Relaxed crystal structures

Rb2KBi (P63/mmc), relaxed in r2SCAN+rVV10:
{"group": "P6_3/mmc", "cell": {"a": 6.223, "c": 11.413}, "sites": [["Rb", "4f", "1/3", "2/3", 0.5838], ["K", "2b", 0, 0, 0.25], ["Bi", "2c", "1/3", "2/3", 0.25]]}

CsAg2Bi (R-3m), relaxed in r2SCAN+rVV10:
{"group": "R-3m", "cell": {"a": 4.986, "c": 19.272}, "sites": [["Bi", "3a", 0, 0, 0], ["Cs", "3b", 0, 0, 0.5], ["Ag", "6c", 0, 0, 0.3155]]}

Li2AuBi (Cmcm), relaxed in r2SCAN:
{"group": "Cmcm", "cell": {"a": 8.366, "b": 7.249, "c": 5.59}, "sites": [["Li", "8g", 0.1784, 0.6969, 0.25], ["Au", "4a", 0, 0, 0], ["Bi", "4c", 0, 0.3336, 0.25]]}

KNaAgBi (P4/nmm), relaxed in r2SCAN+rVV10:
{"group": "P4/nmm", "origin": 2, "cell": {"a": 5.314, "c": 7.568}, "sites": [["Ag", "2a", 0.75, 0.25, 0], ["Na", "2b", 0.75, 0.25, 0.5], ["Bi", "2c", 0.25, 0.25, 0.2299], ["K", "2c", 0.25, 0.25, 0.7628]]}

Na3Au3Bi2 (R-3m), relaxed in r2SCAN+rVV10:
{"group": "R-3m", "cell": {"a": 5.682, "c": 21.529}, "sites": [["Au", "9e", 0.5, 0, 0], ["Bi", "6c", 0, 0, 0.2264], ["Na", "6c", 0, 0, 0.0738], ["Na", "3b", 0, 0, 0.5]]}

RbNa2Au3Bi2 (R-3m), relaxed in r2SCAN+rVV10:
{"group": "R-3m", "cell": {"a": 5.852, "c": 22.224}, "sites": [["Au", "9e", 0.5, 0, 0], ["Bi", "6c", 0, 0, 0.2333], ["Na", "6c", 0, 0, 0.0717], ["Rb", "3b", 0, 0, 0.5]]}

CsNa2Au3Bi2 (R-3m), relaxed in r2SCAN+rVV10:
{"group": "R-3m", "cell": {"a": 5.865, "c": 23.478}, "sites": [["Au", "9e", 0.5, 0, 0], ["Bi", "6c", 0, 0, 0.2388], ["Na", "6c", 0, 0, 0.0675], ["Cs", "3b", 0, 0, 0.5]]}

RbLi2Au3Bi2 (R-3m), relaxed in r2SCAN:
{"group": "R-3m", "cell": {"a": 5.639, "c": 24.168}, "sites": [["Au", "9e", 0.5, 0, 0], ["Bi", "6c", 0, 0, 0.2383], ["Li", "6c", 0, 0, 0.0596], ["Rb", "3b", 0, 0, 0.5]]}

KNa2Cu3Bi2 (R-3m), relaxed in r2SCAN:
{"group": "R-3m", "cell": {"a": 5.485, "c": 23.227}, "sites": [["Cu", "9e", 0.5, 0, 0], ["Bi", "6c", 0, 0, 0.2434], ["Na", "6c", 0, 0, 0.0721], ["K", "3b", 0, 0, 0.5]]}

CsNa2Au3Bi2 (P-3m1), relaxed in r2SCAN+rVV10:
{"group": "P-3m1", "cell": {"a": 5.628, "c": 9.865}, "sites": [["Au", "3e", 0.5, 0, 0], ["Bi", "2d", "1/3", "2/3", 0.2365], ["Na", "2c", 0, 0, 0.1505], ["Cs", "1b", 0, 0, 0.5]]}

Na3Au3Bi2 (P-3m1), relaxed in r2SCAN:
{"group": "P-3m1", "cell": {"a": 5.586, "c": 8.978}, "sites": [["Au", "3e", 0.5, 0, 0], ["Bi", "2d", "1/3", "2/3", 0.2665], ["Na", "2c", 0, 0, 0.1631], ["Na", "1b", 0, 0, 0.5]]}

RbNa2Au3Bi2 (P-3m1), relaxed in r2SCAN+rVV10:
{"group": "P-3m1", "cell": {"a": 5.608, "c": 9.611}, "sites": [["Au", "3e", 0.5, 0, 0], ["Bi", "2d", "1/3", "2/3", 0.2438], ["Na", "2c", 0, 0, 0.1532], ["Rb", "1b", 0, 0, 0.5]]}
